Relaxed structures: amorphous Zr50Ti31Al19

A learned potential made each cell by melting and quenching, and DFT then relaxed it at 0 K.

A cell of the glass, with its volume free (Al18Ti30Zr48), relaxed in r2SCAN:
96
Lattice="12.4359 0 0 0 12.4359 0 0 0 12.4359" pbc="T T T"
Zr 12.257 0.385 0.239
Ti 4.665 9.927 0.283
Zr 2.885 0.876 0.435
Zr 0.839 5.501 0.519
Zr 5.952 1.704 0.644
Zr 6.476 7.818 0.593
Zr 9.343 8.464 0.627
Ti 2.103 10.584 0.652
Ti 10.601 3.511 0.805
Zr 3.375 3.722 0.791
Zr 7.624 11.041 0.856
Ti 9.482 0.803 1.093
Ti 8.54 5.645 1.125
Zr 3.746 6.915 1.231
Ti 11.417 10.387 1.485
Ti 5.949 4.896 1.746
Zr 10.969 6.293 2.147
Zr 0.541 2.825 2.219
Al 8.13 3.008 2.26
Zr 1.006 8.163 2.339
Zr 4.479 12.092 2.651
Zr 1.277 11.979 2.844
Al 3.489 9.41 2.947
Zr 6.368 9.863 3.081
Zr 7.313 0.339 3.25
Al 2.991 2.022 3.173
Zr 3.541 5.009 3.349
Ti 11.028 0.55 3.356
Al 9.316 10.742 3.442
Zr 8.618 7.812 3.48
Zr 5.651 7.174 3.822
Zr 10.685 3.628 3.91
Ti 0.571 5.578 3.894
Zr 5.564 2.823 4.033
Ti 11.34 8.937 4.033
Zr 7.831 4.937 4.347
Ti 0.611 1.578 4.934
Zr 2.747 7.264 5.003
Zr 8.802 1.716 5.13
Zr 1.423 10.141 5.086
Al 10.51 6.354 5.21
Ti 2.509 3.62 5.346
Zr 4.555 10.297 5.457
Zr 3.112 0.574 5.587
Al 7.012 8.846 5.644
Al 5.107 5.165 5.87
Ti 8.204 11.311 6.043
Zr 11.305 11.677 6.099
Zr 6.057 0.661 6.161
Ti 0.247 7.718 6.422
Zr 9.772 8.864 6.517
Zr 0.087 4.705 6.622
Al 9.647 4.156 6.676
Al 11.243 2.081 6.804
Ti 7.01 3.427 6.83
Zr 7.709 6.379 6.976
Al 5.047 7.642 6.991
Al 4.368 2.942 7.307
Al 2.725 8.785 7.467
Zr 2.874 5.591 7.759
Zr 1.706 11.46 7.819
Zr 1.532 2.351 7.929
Ti 7.346 8.961 8.226
Zr 8.887 1.504 8.311
Ti 4.795 10.329 8.305
Zr 10.607 6.498 8.419
Zr 11.838 9.721 8.434
Al 4.025 0.548 8.465
Al 6.849 11.954 8.635
Al 9.29 11.042 8.658
Ti 5.703 5.103 8.827
Al 8.424 4.367 9.025
Zr 11.639 0.349 9.236
Ti 11.089 3.509 9.174
Zr 6.254 2.202 9.49
Ti 0.524 4.902 9.544
Zr 1.135 7.607 9.461
Zr 4.702 7.725 9.967
Ti 9.628 8.72 10.091
Al 1.888 0.408 10.319
Ti 3.038 10.244 10.274
Zr 3.645 2.812 10.38
Zr 7.766 6.704 10.48
Zr 6.867 9.9 10.672
Ti 2.815 5.584 10.76
Ti 0.346 10.503 11.01
Ti 4.994 12.233 10.966
Ti 7.895 0.422 11.059
Al 10.24 1.833 11.121
Ti 10.385 5.413 11.324
Zr 0.675 2.877 11.448
Ti 5.393 5.143 11.501
Ti 10.117 11.17 11.492
Zr 8.012 3.55 11.723
Zr 11.83 7.967 11.832
Ti 2.303 8.262 11.89

A cell of the glass, with its volume free (Al20Ti32Zr52), relaxed in r2SCAN:
104
Lattice="12.7771 0 0 0 12.7771 0 0 0 12.7771" pbc="T T T"
Zr 2.28 10.11 0.036
Zr 11.431 2.163 0.139
Ti 8.498 6.504 0.335
Zr 4.312 12.519 0.364
Al 8.71 1.615 0.485
Zr 12.056 9.552 0.548
Zr 3.764 2.753 0.921
Zr 0.478 4.88 0.965
Zr 6.37 10.265 1.245
Zr 3.476 5.746 1.381
Al 1.075 2.091 1.587
Zr 9.669 4.301 1.562
Al 6.144 6.796 1.611
Ti 6.637 3.766 1.777
Ti 1.307 7.702 1.845
Ti 3.96 8.624 1.901
Zr 9.365 11.775 1.956
Zr 12.178 12.494 2.072
Zr 6.724 0.555 2.328
Zr 8.486 8.643 2.278
Zr 11.022 7.048 2.544
Zr 2.849 0.327 2.867
Zr 1.405 10.281 2.89
Ti 9.784 1.708 2.992
Ti 11.992 3.435 3.05
Ti 4.704 11.045 3.14
Al 11.142 9.97 3.345
Zr 2.351 3.808 3.487
Al 4.881 2.194 3.696
Zr 5.122 5.139 3.842
Zr 8.002 5.922 3.751
Al 7.424 10.854 3.938
Al 0.302 5.861 4.067
Ti 0.504 1.298 4.234
Zr 2.791 7.296 4.307
Zr 5.756 8.31 4.282
Zr 7.573 3.031 4.552
Ti 10.542 4.776 4.582
Ti 11.039 12.505 4.607
Zr 9.358 8.049 5.047
Ti 0.055 8.613 5.009
Ti 8.444 0.476 5.12
Ti 3.245 10.293 5.212
Ti 0.611 11.437 5.35
Al 10.737 2.239 5.496
Zr 5.526 12.45 5.542
Ti 2.758 0.383 5.629
Ti 0.404 3.64 5.667
Zr 9.625 10.812 5.886
Zr 3.626 3.235 6.073
Ti 6.449 4.61 6.474
Ti 4.395 6.066 6.489
Ti 11.649 6.582 6.535
Al 9.028 5.588 6.585
Ti 1.666 5.86 6.69
Zr 6.898 9.902 6.785
Al 6.274 1.99 6.918
Ti 6.891 7.188 6.955
Zr 0.404 0.973 7.058
Zr 3.832 8.482 7.116
Al 10.329 0.421 7.536
Zr 8.736 2.941 7.719
Ti 11.98 10.745 7.72
Zr 0.858 8.468 7.811
Zr 9.519 8.511 7.838
Zr 2.063 11.322 7.79
Zr 11.582 3.647 7.865
Zr 3.935 1.256 8.306
Zr 7.527 12.577 8.346
Zr 4.875 11.062 8.437
Zr 1.736 3.45 8.807
Zr 4.668 4.438 8.901
Al 0.133 5.981 8.892
Al 7.419 5.245 9.048
Ti 10.158 5.737 9.062
Ti 2.692 6.595 9.233
Zr 5.544 7.699 9.493
Zr 10.023 11.054 9.586
Ti 6.727 2.541 9.739
Al 7.403 9.843 9.785
Al 2.811 9.32 9.948
Zr 12.435 0.776 9.995
Zr 11.431 8.23 10.019
Zr 9.504 1.396 10.276
Ti 8.566 7.303 10.388
Al 5.44 0.242 10.487
Ti 0.181 10.656 10.552
Zr 2.599 12.48 10.551
Zr 12.093 4.204 10.824
Ti 4.131 2.538 10.898
Zr 8.865 4.056 11.3
Ti 5.049 10.315 11.347
Al 2.672 4.821 11.407
Al 1.431 2.4 11.728
Zr 0.97 7.261 11.672
Zr 5.948 5.025 11.787
Zr 7.697 12.035 11.788
Zr 3.971 7.5 11.933
Ti 6.757 8.176 12.052
Al 10.88 12.124 12.126
Zr 9.357 9.37 12.163
Ti 10.909 6.343 12.27
Al 6.326 1.996 12.402
Ti 0.894 12.609 12.68

A cell of the glass, with its volume free (Al18Ti30Zr48), relaxed in r2SCAN:
96
Lattice="12.4417 0 0 0 12.4417 0 0 0 12.4417" pbc="T T T"
Zr 7.321 6.588 0.277
Zr 10.709 9.746 0.589
Zr 2.751 8.912 0.712
Zr 2.298 12.209 0.741
Zr 5.331 11.327 1.031
Al 9.599 4.928 1.059
Zr 7.905 9.588 1.33
Al 0.148 7.76 1.386
Zr 12.315 4.797 1.513
Zr 4.593 1.881 1.561
Zr 7.452 3.121 1.556
Ti 7.49 0.219 1.918
Ti 10.092 12.333 2.041
Al 12.435 1.394 2.053
Al 9.871 7.47 2.083
Zr 5.066 4.825 2.287
Zr 2.54 6.559 2.408
Zr 0.396 10.771 2.455
Zr 5.444 7.988 2.58
Zr 2.054 3.464 2.679
Zr 9.932 2.709 3.007
Ti 7.727 5.807 3.011
Zr 3.486 10.319 3.267
Ti 9.998 10.261 3.545
Ti 7.013 10.697 3.789
Ti 5.439 0.253 4.038
Zr 2.298 0.587 4.059
Zr 10.52 5.598 4.136
Zr 12.102 8.317 4.138
Al 4.227 2.77 4.313
Zr 8.318 8.184 4.432
Zr 6.977 3.448 4.52
Zr 8.36 0.673 4.618
Al 12.237 3.189 4.556
Zr 11.495 0.339 4.716
Al 0.922 5.655 4.663
Ti 3.526 5.367 4.82
Ti 5.956 6.331 5.011
Ti 1.216 10.571 5.255
Zr 2.831 8.151 5.365
Al 5.566 9.086 5.58
Ti 9.78 3.153 5.737
Al 8.911 10.681 6.004
Al 3.89 11.131 6.029
Zr 2.123 3.317 6.215
Zr 8.5 5.826 6.253
Ti 4.753 1.386 6.557
Ti 4.902 4.073 6.74
Ti 0.413 7.465 6.723
Ti 11.596 5 6.945
Zr 10.383 8.422 6.875
Ti 1.689 0.175 6.96
Al 7.388 2.2 7.034
Ti 6.555 11.761 7.111
Al 9.641 0.756 7.241
Zr 11.738 11.19 7.37
Zr 12.207 2.122 7.539
Ti 2.333 5.998 7.473
Ti 4.896 6.841 7.533
Zr 7.5 8.418 7.6
Zr 1.903 9.714 8.099
Zr 6.945 4.739 8.428
Ti 4.994 9.464 8.418
Al 4.041 12.088 8.617
Zr 9.786 3.377 8.707
Zr 2.765 2.205 8.791
Zr 8.965 10.943 8.843
Zr 9.759 6.371 9.135
Ti 5.716 2.003 9.166
Zr 0.834 4.564 9.443
Al 0.214 7.339 9.435
Ti 8.166 1.106 9.611
Zr 3.981 4.832 9.607
Ti 10.857 0.836 9.848
Zr 11.395 9.86 9.895
Zr 1.27 12.187 9.884
Ti 5.998 7.143 9.969
Zr 3.093 7.708 9.988
Zr 6.374 11.253 10.3
Zr 8.332 8.724 10.746
Al 3.54 10.557 10.86
Zr 8.171 4.162 11.022
Zr 3.852 1.202 11.221
Ti 11.087 4.387 11.176
Ti 0.87 9.418 11.522
Zr 10.816 7.092 11.747
Ti 8.894 11.783 11.719
Zr 0.764 2.344 11.751
Ti 5.574 3.817 11.793
Al 6.743 1.275 11.887
Ti 1.366 6.292 11.952
Ti 5.549 8.856 11.986
Al 11.892 12.165 12.19
Ti 3.045 4.028 12.347
Al 4.322 6.435 12.334
Zr 9.979 2.076 12.41

A cell of the glass, with its volume free (Al20Ti32Zr52), relaxed in r2SCAN:
104
Lattice="12.7695 0 0 0 12.7695 0 0 0 12.7695" pbc="T T T"
Zr 4.579 10.465 0.05
Zr 10.067 12.545 0.051
Ti 3.274 7.626 0.268
Zr 1.619 9.717 0.344
Zr 7.611 10.508 0.267
Zr 4.265 0.61 0.371
Zr 10.21 5.383 0.382
Zr 7.229 0.915 0.654
Al 9.678 2.573 0.743
Ti 2.311 5.18 1.026
Zr 7.974 7.006 1.04
Zr 0.044 7.151 1.191
Zr 10.196 8.91 1.201
Ti 4.481 3.262 1.333
Zr 12.588 3.778 1.337
Ti 11.963 1.146 1.618
Al 1.992 1.866 1.769
Zr 5.137 6.116 1.76
Al 5.787 8.806 1.838
Zr 12.277 11.074 2.008
Zr 2.471 11.917 2.396
Zr 7.832 3.994 2.508
Al 9.19 11.368 2.533
Ti 3.123 9.163 2.838
Zr 6.133 11.47 2.907
Ti 8.795 1.254 3.113
Ti 10.106 6.688 3.14
Ti 5.986 1.699 3.156
Ti 10.501 3.542 3.377
Al 2.353 3.862 3.398
Ti 8.083 9.019 3.351
Ti 2.553 6.613 3.677
Zr 0.321 8.574 3.765
Al 7.353 6.374 3.884
Zr 12.639 5.364 4.004
Al 11.072 12.694 4.029
Zr 0.259 1.997 4.202
Zr 5.074 4.446 4.167
Zr 3.341 1.358 4.398
Zr 10.702 9.688 4.479
Zr 5.19 8.016 4.648
Zr 0.966 11.533 4.873
Zr 3.985 11.106 5.088
Zr 7.663 2.802 5.334
Ti 9.328 5.133 5.344
Zr 8.776 11.905 5.364
Ti 10.424 2.044 5.747
Al 2.518 8.767 5.682
Al 6.709 10.101 5.73
Zr 6.071 0.249 5.943
Al 11.144 7.176 5.91
Ti 8.371 7.916 5.856
Zr 2.14 3.821 6.229
Ti 4.997 3.027 6.421
Ti 1.02 6.544 6.406
Zr 6.694 5.606 6.7
Zr 3.826 6.135 6.658
Ti 12.7 9.36 6.822
Zr 11.774 4.342 6.911
Zr 11.318 12.097 6.891
Ti 0.524 1.418 6.987
Ti 3.349 1.321 7.315
Ti 9.891 9.485 7.445
Al 8.627 0.99 7.585
Zr 4.672 9.2 7.668
Zr 2.187 11.233 7.696
Al 8.962 3.656 7.764
Zr 7.559 11.183 8.246
Zr 9.509 6.604 8.301
Al 4.91 12.054 8.334
Ti 1.827 8.317 8.437
Ti 6.071 1.742 8.58
Al 11.012 1.945 8.607
Zr 7.14 7.996 8.59
Ti 12.301 6.89 8.675
Ti 3.946 3.638 8.887
Zr 0.892 3.091 9.133
Al 4.84 6.563 9.293
Ti 11.727 9.604 9.311
Zr 2.072 5.759 9.387
Zr 6.857 4.565 9.522
Zr 0.214 12.683 9.513
Zr 9.919 12.154 9.776
Ti 3.183 1.063 9.968
Zr 10.56 4.618 10.041
Al 6.007 10.01 10.344
Al 1.375 10.243 10.315
Zr 8.58 2.13 10.526
Ti 3.587 8.639 10.567
Zr 8.907 9.36 10.62
Ti 3.655 11.522 10.567
Ti 6.486 12.642 10.852
Al 8.427 6.508 11.008
Al 5.408 2.455 11.186
Al 11.065 7.384 11.226
Ti 1.031 7.69 11.182
Zr 11.718 2.102 11.494
Ti 0.243 5.117 11.713
Zr 4.26 5.162 11.72
Ti 6.011 7.69 11.814
Zr 11.718 10.276 11.757
Zr 2.12 2.88 11.871
Zr 1.215 12.659 12.385
Zr 7.243 4.201 12.512

A cell of the glass, with its volume free (Al18Ti30Zr48), relaxed in r2SCAN:
96
Lattice="12.4409 0 0 0 12.4409 0 0 0 12.4409" pbc="T T T"
Ti 4.367 6.168 0.045
Zr 2.384 11.368 0.058
Al 1.168 1.552 0.181
Al 5.888 3.828 0.32
Ti 8.648 3.867 0.28
Ti 7.351 1.218 0.594
Zr 10.176 8.952 0.739
Zr 2.929 3.741 0.89
Zr 7.09 6.462 1.059
Zr 7.462 10.071 1.097
Ti 9.663 11.865 1.138
Al 5.13 11.92 1.19
Ti 0.97 5.834 1.378
Zr 10.403 2.071 1.685
Zr 10.491 5.49 1.905
Zr 0.502 8.788 2.074
Zr 0.039 11.915 2.174
Ti 0.541 3.124 2.323
Al 3.204 9.847 2.337
Ti 2.774 0.895 2.39
Zr 5.256 2.063 2.679
Al 5.104 4.91 2.687
Zr 3.206 7.013 2.772
Ti 5.792 8.527 2.834
Ti 8.475 7.417 3.124
Zr 7.847 0.533 3.172
Zr 7.983 3.836 3.157
Zr 9.379 10.271 3.51
Zr 5.058 11.441 3.882
Al 0.838 5.932 4.038
Ti 10.568 0.79 4.137
Zr 2.72 3.78 4.103
Zr 11.038 7.613 4.112
Al 0.827 1.334 4.539
Zr 11.272 3.873 4.475
Ti 2.108 11.26 4.455
Zr 6.169 6.52 4.9
Ti 3.974 8.927 4.896
Ti 1.175 8.614 5.182
Ti 11.894 10.994 5.211
Zr 3.748 1.229 5.281
Ti 6.665 9.802 5.3
Zr 5.711 3.542 5.379
Ti 9.065 5.491 5.406
Al 8.945 2.486 5.609
Zr 8.697 8.292 5.783
Zr 6.77 0.685 5.876
Zr 3.087 6.198 5.871
Zr 9.276 11.506 6.226
Ti 0.725 3.346 6.637
Ti 11.435 1.108 6.726
Zr 12.1 6.155 6.677
Ti 11.258 8.942 6.933
Zr 4.407 11.111 6.886
Al 3.333 3.445 7.119
Zr 1.389 10.426 7.341
Ti 10.54 3.849 7.35
Zr 1.822 0.858 7.466
Zr 7.508 4.075 7.64
Zr 6.296 7.905 7.645
Al 3.413 8.382 7.631
Al 4.985 5.365 7.869
Zr 5.347 1.819 8.192
Zr 9.318 6.494 8.3
Zr 7.009 11.438 8.311
Al 8.898 9.407 8.365
Zr 8.975 1.276 8.479
Al 2.112 5.28 8.476
Zr 11.267 11.267 8.713
Zr 0.923 7.826 9.043
Zr 11.801 2.024 9.364
Al 5.061 9.694 9.379
Ti 11.89 5.333 9.516
Ti 3.838 12.277 9.588
Al 9.439 3.948 9.917
Ti 4.053 7.116 9.937
Zr 2.051 2.623 9.966
Ti 10.71 8.379 9.961
Ti 2.515 9.806 10.044
Al 1.204 12.243 10.063
Ti 4.326 4.115 10.285
Zr 6.658 5.623 10.435
Zr 6.964 2.352 10.504
Zr 7.363 8.55 10.655
Zr 9.181 11.133 10.811
Al 1.905 5.553 11.107
Zr 6.282 11.738 11.093
Al 9.571 1.632 11.411
Ti 0.05 9.935 11.537
Zr 9.489 6.4 11.575
Ti 11.593 0.007 11.77
Zr 4.246 1.536 11.904
Ti 12.228 7.232 11.911
Zr 11.86 3.862 12.035
Zr 4.773 9.197 12.257
Ti 2.357 8.133 12.439

A cell of the glass, with its volume free (Al20Ti32Zr52), relaxed in r2SCAN:
104
Lattice="12.7859 0 0 0 12.7859 0 0 0 12.7859" pbc="T T T"
Zr 6.203 8.025 0.053
Zr 11.665 6.787 0.337
Ti 11.331 1.534 0.437
Al 12.394 11.19 0.42
Zr 7.302 10.665 0.525
Zr 1.418 8.849 0.926
Zr 4.184 10.624 0.95
Al 12.105 4.185 1.096
Ti 6.351 0.389 1.178
Ti 3.639 0.872 1.177
Ti 3.969 7.336 1.521
Ti 9.81 11.247 1.63
Zr 9.29 4.491 1.686
Zr 1.563 5.824 1.909
Ti 4.178 4.383 1.991
Ti 6.733 2.998 2.109
Zr 1.07 2.267 2.279
Zr 6.724 6.1 2.314
Zr 8.921 8.487 2.256
Zr 1.792 11.789 2.29
Zr 9.001 1.047 2.508
Zr 11.861 9.016 2.521
Al 11.186 2.773 3.012
Zr 11.892 12.671 3.038
Zr 5.972 8.849 3.161
Ti 11.663 5.467 3.486
Ti 7.564 11.424 3.503
Zr 3.985 2.295 3.69
Zr 2.969 9.18 3.698
Zr 4.597 11.988 3.692
Zr 3.836 6.312 4.318
Ti 10.27 10.519 4.264
Al 6.741 1.303 4.381
Ti 0.907 7.15 4.394
Zr 8.99 6.451 4.521
Zr 1.483 4.204 4.553
Zr 8.926 3.415 4.679
Zr 1.657 0.774 4.753
Zr 6.079 4.222 4.751
Zr 0.462 10.124 4.919
Ti 11.219 8.054 5.362
Al 6.418 7.08 5.485
Zr 8.132 9.606 5.638
Zr 11.866 2.332 5.684
Zr 9.235 0.169 5.795
Al 12.046 12.353 5.87
Zr 5.137 9.611 6.043
Al 6.477 12.132 6.077
Ti 4.074 0.939 6.16
Al 2.854 11.176 6.19
Zr 11.153 5.233 6.398
Ti 2.138 8.438 6.553
Al 4.156 3.741 6.777
Ti 1.117 5.839 6.921
Ti 10.69 10.366 6.954
Ti 1.532 3.024 7.169
Zr 7.419 4.987 7.343
Zr 4.093 6.51 7.318
Zr 6.592 1.941 7.405
Al 9.528 2.682 7.413
Zr 9.3 7.669 7.667
Zr 1.509 0.276 7.816
Ti 12.244 8.029 7.88
Al 6.473 7.942 8.046
Ti 11.285 0.555 8.15
Zr 0.637 10.449 8.283
Ti 4.617 12.17 8.255
Zr 7.075 10.818 8.513
Al 3.677 1.948 8.608
Ti 11.927 3.354 8.63
Al 8.689 0.422 8.823
Zr 3.991 9.512 8.833
Al 9.868 5.095 8.913
Al 1.963 7.448 9.156
Ti 12.489 5.84 9.427
Zr 9.992 10.274 9.507
Zr 2.47 4.526 9.656
Ti 8.192 3.119 9.84
Zr 5.478 3.813 9.89
Ti 7.652 5.979 10.104
Zr 1.011 1.834 10.195
Zr 4.826 6.857 10.178
Al 10.278 7.339 10.426
Al 10.674 1.95 10.606
Zr 7.586 8.847 10.554
Zr 12.11 12.14 10.578
Zr 6.52 0.809 10.702
Zr 0.045 8.841 10.874
Zr 3.709 0.702 11.092
Ti 5.188 10.804 11.079
Ti 12.637 3.967 11.365
Zr 2.119 11.058 11.361
Ti 10.023 4.53 11.565
Ti 3.204 8.537 11.641
Zr 9.212 12.445 11.656
Ti 1.625 6.284 11.798
Ti 4.427 5.351 12.345
Ti 7.193 4.565 12.391
Zr 10.219 9.47 12.442
Al 5.247 2.665 12.636
Zr 2.375 3.351 12.593
Al 8.774 6.773 12.635
Al 1.145 0.598 12.734
Ti 8.442 2.225 12.661
